Relaxed surfaces of CuAlS2 (I-42d)

Miller indices refer to the conventional cell with roughly a = 5.3 Å, c = 10.4 Å. A slab's termination, or an adsorbate's site, needn't be the most stable one. Unless it was free, the lattice is the bulk crystal's, which may come from another functional.

A (101) slab (6 Al, 6 Cu and 12 S atoms), relaxed in r2SCAN+rVV10 with the first 8 atoms held:
24
Lattice="5.2763 0 0 -2.6381 5.8545 0 0 0 27.6539" pbc="T T F"
Cu 2.638 3.477 11.78
S 1.288 1.716 12.369
Cu 0 5.81 12.958
S -1.319 4.035 13.575
Al 0 2.288 14.135
S 3.989 0.527 14.724
Al 2.638 4.621 15.313
S 1.319 2.874 15.874
S 0.983 4.02 7.382
Cu 2.548 5.334 7.923
Cu 2.345 2.757 8.605
S 1.421 0.639 8.894
Al 0.089 4.648 9.318
S -1.245 2.926 10.032
Al 0.001 1.123 10.61
S 1.31 5.246 11.16
Cu 2.626 1.086 16.526
S -1.362 5.167 17.09
Cu 0.088 3.471 17.734
S 4.038 1.653 18.227
Al 2.647 5.692 18.921
Al 2.233 2.067 19.436
S 1.297 4.04 19.589
S 1.315 0.485 20.574

A (110) slab (6 Al, 6 Cu and 12 S atoms), relaxed in r2SCAN+rVV10:
24
Lattice="6.4214 0 0 -2.086 6.0731 0 0 0 23.5116" pbc="T T F"
S -0.976 5.319 6.712
S 3.247 2.32 7.116
Cu 2.908 0.123 7.631
Al 5.12 3.402 7.637
Cu -1.877 5.854 8.725
S 0.065 2.171 8.904
Al 2.167 2.992 8.952
S 2.282 5.259 9.036
S 3.22 2.241 10.833
Cu 5.391 2.995 10.752
S -0.946 5.307 10.806
Al 1.192 6.051 10.853
S 0.009 2.241 12.679
S 2.264 5.307 12.706
Al -2.018 6.051 12.658
Cu 2.181 2.995 12.76
S -0.929 5.259 14.476
S 3.276 2.171 14.607
Al 5.378 2.992 14.56
Cu 1.334 5.854 14.786
Cu 6.119 0.123 15.88
Al 1.909 3.402 15.875
S 0.036 2.32 16.395
S 2.234 5.319 16.8

A (102) slab (12 Al, 12 Cu and 24 S atoms), relaxed in r2SCAN+rVV10:
48
Lattice="5.2763 0 0 0 14.8532 0 0 0 23.467" pbc="T T F"
S 3.924 1.831 6.719
S 4.067 5.501 6.871
S 3.875 12.977 6.933
S 3.968 9.172 7.125
Cu 4.908 0.003 7.567
Al 4.85 3.536 7.604
Cu 4.909 11.167 7.64
Al 4.895 7.31 7.823
Cu 2.991 1.815 8.78
Cu 2.822 5.485 8.818
Al 2.762 13.019 8.802
S 1.418 0.024 8.95
S 1.356 3.652 8.962
S 1.497 7.377 8.97
Al 2.679 9.367 8.953
S 1.399 11.173 8.986
Cu 0.045 7.399 10.734
Al 0.068 14.784 10.75
S 4.04 1.821 10.83
Al 0.11 3.626 10.849
S 4.056 5.466 10.783
S 3.964 9.24 10.817
Cu 0.009 11.132 10.807
S 3.963 13.007 10.775
Al 2.748 5.569 12.618
S 1.402 7.374 12.637
S 1.326 14.809 12.65
Cu 2.684 1.796 12.733
S 1.418 3.729 12.684
Al 2.706 9.265 12.717
S 1.325 11.041 12.692
Cu 2.647 12.916 12.66
S 4.135 1.818 14.497
S 3.994 5.543 14.505
S 4.056 9.171 14.517
S 4.037 12.875 14.481
Al 0.041 14.681 14.514
Cu 0.184 3.71 14.649
Cu 0.353 7.38 14.687
Al 0.124 11.03 14.665
Al 2.257 1.885 15.644
Cu 2.27 12.881 15.827
Al 2.212 5.659 15.863
Cu 2.27 9.192 15.9
S 1.33 0.023 16.342
S 1.237 11.071 16.534
S 1.429 3.694 16.596
S 1.286 7.364 16.748

A (211) slab (10 Al, 10 Cu and 20 S atoms), relaxed in r2SCAN+rVV10 with the first 16 atoms held:
40
Lattice="6.4214 0 0 -0.0816 9.8441 0 0 0 26.4843" pbc="T T F"
Cu 5.297 4.913 11.098
S 3.137 5.624 11.413
Cu 4.254 1.396 11.673
S 2.094 2.124 11.947
Al 3.129 7.723 12.249
S 0.995 8.417 12.509
Al 2.086 4.206 12.824
S 6.373 4.883 13.126
Cu 1.043 0.689 13.4
S 5.304 1.4 13.715
Cu 6.34 7.016 13.975
S 4.18 7.744 14.249
Al 5.297 3.499 14.551
S 3.162 4.193 14.811
Al 4.172 9.826 15.126
S 2.119 0.659 15.427
S 4.098 0.832 6.972
Cu 5.919 0.271 7.892
Al 3.922 2.349 8.543
S 2.029 3.486 8.51
Cu 3.375 9.652 8.877
S 1.069 9.77 9.197
S 6.139 6.332 9.424
Cu 1.619 5.334 9.814
Al 1.017 2.093 9.947
S 5.314 2.823 10.213
Al -0.054 8.205 10.501
S 4.263 9.08 10.843
Cu 3.22 6.289 15.779
S 0.992 6.872 16.011
Al 0.64 9.008 16.238
Cu 2.266 2.821 16.484
S 0.01 3.497 16.49
S 5.202 9.747 17.116
Cu 4.954 2.155 17.443
Al 6.279 5.517 17.56
S 4.204 6.285 17.836
Al 2.834 4.671 18.531
S 3.117 2.523 18.563
S 1.018 5.506 19.406

A (101) slab (10 Al, 10 Cu and 20 S atoms), relaxed in r2SCAN+rVV10 with the first 16 atoms held:
40
Lattice="5.2763 0 0 -2.6381 5.8545 0 0 0 37.0744" pbc="T T F"
Al 0 2.288 14.135
S 3.989 0.527 14.724
Al 2.638 4.621 15.313
S 1.319 2.874 15.874
Cu 2.638 1.099 16.49
S -1.35 5.193 17.079
Cu 0 3.432 17.668
S 3.957 1.657 18.285
Al 2.638 5.765 18.846
S 1.35 4.004 19.434
Al 2.638 2.243 20.023
S 1.319 0.497 20.584
Cu 0 4.576 21.201
S 3.926 2.815 21.789
Cu 0 1.054 22.378
S 1.319 5.134 22.995
S 0.992 4.021 7.38
Cu 2.559 5.332 7.923
Cu 2.351 2.757 8.604
S 1.428 0.64 8.896
Al 0.097 4.649 9.315
S -1.234 2.925 10.027
Al 0.011 1.123 10.614
S 1.313 5.248 11.16
Cu 2.642 3.477 11.758
S 1.294 1.717 12.376
Cu 0.003 5.804 12.958
S -1.322 4.032 13.572
Al 2.633 3.384 23.557
S 1.345 1.623 24.15
Al 0.011 5.725 24.738
S -1.312 3.977 25.288
Cu -0.011 2.193 25.956
S 3.924 0.412 26.516
Cu 2.743 4.57 27.155
S 1.411 2.758 27.648
Al 2.655 0.941 28.345
Al -0.404 3.17 28.844
S -1.333 5.145 29.013
S 3.964 1.592 29.993

A (110) slab (10 Al, 10 Cu and 20 S atoms), relaxed in r2SCAN+rVV10 with the first 16 atoms held:
40
Lattice="6.4214 0 0 -2.086 6.0731 0 0 0 30.9734" pbc="T T F"
Al 0 0 12.689
S 0.008 2.259 12.711
Cu 2.168 3.037 12.689
S 2.201 5.332 12.666
S -1.035 5.296 14.532
Cu 3.211 0 14.554
S 3.244 2.295 14.576
Al -1.043 3.037 14.554
Cu 0 0 16.419
S 0.033 2.295 16.397
Al 2.168 3.037 16.419
S 2.175 5.296 16.442
Al 3.211 0 18.285
S 3.218 2.259 18.263
Cu -1.043 3.037 18.285
S -1.01 5.332 18.307
S -1.024 5.343 6.725
S 3.214 2.344 7.099
Cu 2.869 0.15 7.617
Al 5.085 3.419 7.637
Cu -1.909 5.871 8.746
S 0.032 2.197 8.917
Al 2.134 3.017 8.935
S 2.241 5.282 9.016
Al 3.228 0.007 10.823
S 3.202 2.266 10.804
Cu 5.377 3.018 10.783
S -0.996 5.33 10.836
S 2.214 5.33 20.137
Al 0.017 0.007 20.15
S -0.009 2.266 20.17
Cu 2.166 3.018 20.19
Al 5.345 3.017 22.039
S -0.97 5.282 21.957
S 3.242 2.197 22.057
Cu 1.302 5.871 22.227
Al 1.874 3.419 23.336
Cu 6.08 0.15 23.356
S 0.003 2.344 23.875
S 2.187 5.343 24.249
